Relaxed surfaces of YSc4O (Cmcm)

Miller indices refer to the conventional cell with roughly a = 5.0 Å, b = 15.6 Å, c = 6.4 Å. A slab's termination, or an adsorbate's site, needn't be the most stable one. Unless it was free, the lattice is the bulk crystal's, which may come from another functional.

A (100) slab (10 O, 40 Sc and 10 Y atoms), relaxed in r2SCAN+rVV10:
60
Lattice="6.3895 0 0 0 15.5651 0 0 0 25.3236" pbc="T T F"
Y 1.597 3.144 7.249
Y 4.792 12.421 7.249
Sc 4.792 3.268 7.748
Sc 1.597 12.298 7.748
O 1.597 7.787 7.752
O 4.792 7.778 7.752
Sc 3.196 6.298 7.884
Sc 6.388 6.298 7.884
Sc 0.002 9.267 7.884
Sc 3.193 9.267 7.884
Sc 4.792 0.07 8.034
Sc 1.597 15.495 8.034
Sc 1.597 4.514 9.973
Sc 4.792 11.051 9.973
Sc 3.202 1.54 10.139
Sc 6.383 1.54 10.139
Sc 0.007 14.025 10.139
Sc 3.188 14.025 10.139
Sc 1.597 7.669 10.227
Sc 4.792 7.896 10.227
O 1.597 0.018 10.268
Y 4.792 4.601 10.289
Y 1.597 10.964 10.289
O 4.792 15.548 10.268
Sc 1.597 0.031 12.662
Sc 4.792 3.018 12.662
Y 1.597 3.298 12.662
Sc 0 6.262 12.662
Sc 3.195 6.262 12.662
O 1.597 7.748 12.662
O 4.792 7.817 12.662
Sc 0 9.303 12.662
Sc 3.194 9.303 12.662
Y 4.792 12.267 12.662
Sc 1.597 12.547 12.662
Sc 4.792 15.534 12.662
Y 4.792 4.601 15.034
Y 1.597 10.964 15.034
O 1.597 0.018 15.056
Sc 1.597 7.669 15.097
Sc 4.792 7.896 15.097
O 4.792 15.548 15.056
Sc 3.202 1.54 15.185
Sc 6.383 1.54 15.185
Sc 0.007 14.025 15.185
Sc 3.188 14.025 15.185
Sc 1.597 4.514 15.35
Sc 4.792 11.051 15.35
Sc 4.792 0.07 17.29
Sc 1.597 15.495 17.29
Sc 3.196 6.298 17.44
Sc 6.388 6.298 17.44
Sc 0.002 9.267 17.44
Sc 3.193 9.267 17.44
Sc 4.792 3.268 17.575
O 1.597 7.787 17.571
O 4.792 7.778 17.571
Sc 1.597 12.298 17.575
Y 1.597 3.144 18.075
Y 4.792 12.421 18.075

A (021) slab (6 O, 24 Sc and 6 Y atoms), relaxed in r2SCAN+rVV10:
36
Lattice="5.0118 0 0 -2.5059 10.0695 0 0 0 28.4978" pbc="T T F"
Y 0 6.716 7.356
Sc 2.506 8.945 7.974
O 0 0.971 8.129
Sc 2.506 0.875 8.301
Sc 0 3.049 8.485
Sc 2.506 5.326 8.601
Sc 0 8.536 10.023
Sc 0 0.751 10.363
Sc 2.506 2.977 10.543
O 0 2.981 10.586
Sc 0 5.173 10.74
Y 2.506 7.476 10.965
Y 2.506 0.486 12.577
Sc 0 2.853 12.77
O 0 5.015 12.989
Sc 2.506 4.971 13.036
Sc 0 7.175 13.289
Sc 2.506 9.413 13.556
Sc 2.506 2.617 14.942
Sc 0 4.855 15.208
O 0 7.015 15.509
Sc 2.506 7.059 15.462
Sc 0 9.177 15.728
Y 0 1.474 15.921
Y 2.506 4.554 17.533
Sc 0 6.857 17.758
O 0 9.049 17.912
Sc 2.506 9.053 17.955
Sc 2.506 1.209 18.135
Sc 0 3.494 18.475
Sc 2.506 6.704 19.896
Sc 0 8.981 20.013
Sc 0 1.086 20.196
O 2.506 0.99 20.369
Sc 2.506 3.085 20.524
Y 0 5.314 21.142

A (110) slab (12 O, 48 Sc and 12 Y atoms), relaxed in r2SCAN+rVV10:
72
Lattice="6.3895 0 0 0 16.3521 0 0 0 29.6539" pbc="T T F"
Sc 4.792 12.592 7.908
Sc 1.597 15.871 8.19
Sc 4.792 16.054 8.232
Y 1.597 2.994 8.319
Y 1.597 11.496 8.551
Sc 4.792 2.992 8.757
Sc 3.202 5.845 9.792
Sc 6.382 5.845 9.792
Sc 3.212 14.13 9.954
Sc 6.372 14.13 9.954
O 1.597 7.304 10.115
O 4.792 7.298 10.111
O 1.597 15.565 10.342
O 4.792 15.595 10.408
Sc 3.197 0.734 10.582
Sc 6.387 0.734 10.582
Sc 0.011 8.719 10.566
Sc 3.184 8.719 10.566
Y 4.792 11.612 11.033
Sc 1.597 3.593 11.33
Sc 1.597 11.728 11.505
Y 4.792 3.593 11.582
Sc 1.597 6.529 12.499
Sc 4.792 6.691 12.538
Sc 1.597 14.83 12.528
Sc 4.792 14.926 12.572
Sc 4.792 9.634 13.303
Sc 4.792 1.453 13.424
Y 1.597 1.583 13.46
Y 1.597 9.618 13.48
Sc 0.008 12.603 14.25
Sc 3.187 12.603 14.25
Sc 0.003 4.427 14.378
Sc 3.192 4.427 14.378
O 1.597 14.048 14.748
O 4.792 14.042 14.727
O 1.597 5.878 14.927
O 4.792 5.872 14.906
Sc 3.198 15.493 15.276
Sc 6.387 15.493 15.276
Sc 3.203 7.317 15.404
Sc 6.381 7.317 15.404
Y 4.792 1.984 16.194
Sc 1.597 2.115 16.229
Y 4.792 10.301 16.174
Sc 1.597 10.286 16.351
Sc 1.597 4.994 17.081
Sc 4.792 5.089 17.126
Sc 1.597 13.229 17.116
Sc 4.792 13.391 17.155
Sc 4.792 8.192 18.148
Y 1.597 16.327 18.072
Sc 4.792 16.327 18.324
Y 1.597 8.308 18.621
Sc 0.002 2.834 19.072
Sc 3.193 2.834 19.072
Sc 3.206 11.201 19.088
Sc 6.378 11.201 19.088
O 1.597 4.325 19.246
O 4.792 4.355 19.312
O 1.597 12.622 19.543
O 4.792 12.616 19.539
Sc 0.018 5.789 19.7
Sc 3.177 5.789 19.7
Sc 0.007 14.074 19.861
Sc 3.188 14.074 19.861
Sc 1.597 0.576 20.897
Y 4.792 8.424 21.103
Y 4.792 0.574 21.335
Sc 1.597 3.866 21.422
Sc 4.792 4.049 21.464
Sc 1.597 7.328 21.745

A (150) slab (8 O, 32 Sc and 8 Y atoms), relaxed in r2SCAN+rVV10 with the first 22 atoms held:
48
Lattice="6.3895 0 0 0 14.7498 0 0 0 25.8339" pbc="T T F"
Sc 1.597 4.221 11.536
Y 4.792 13.051 11.504
Sc 0.017 1.332 11.634
Sc 3.177 1.332 11.634
Sc 3.212 7.183 11.556
Sc 6.372 7.183 11.556
Sc 4.792 10.136 11.56
Sc 1.597 13.129 11.63
Sc 4.792 4.294 11.653
Y 1.597 10.214 11.686
O 1.597 2.142 12.939
O 4.792 2.115 12.895
Y 4.792 8.793 14.148
Sc 3.212 2.926 14.2
Sc 6.372 2.926 14.2
Sc 4.792 5.878 14.204
Sc 1.597 14.714 14.181
Sc 4.792 0.036 14.297
Y 1.597 5.956 14.33
Sc 1.597 8.872 14.274
Sc 0.017 11.824 14.278
Sc 3.177 11.824 14.278
Y 4.792 2.52 8.748
O 1.597 10.243 8.669
Sc 4.792 14.241 8.729
Sc 1.597 2.81 8.87
Y 1.597 14.593 9.038
Sc 0.018 5.54 9.057
Sc 3.177 5.54 9.057
Sc 1.597 8.273 9.071
Sc 0 11.359 9.074
Sc 3.195 11.359 9.074
Sc 4.792 8.228 9.175
O 4.792 6.27 10.334
O 1.597 6.308 10.366
O 1.597 12.737 15.499
O 4.792 12.699 15.468
Sc 1.597 10.779 16.659
Y 4.792 4.415 16.796
Sc 0 7.648 16.76
Sc 3.195 7.648 16.76
Sc 4.792 10.735 16.762
Sc 3.212 13.467 16.777
Sc 6.372 13.467 16.777
Sc 4.792 1.448 16.964
Y 1.597 1.737 17.086
Sc 1.597 4.766 17.105
O 4.792 8.764 17.164
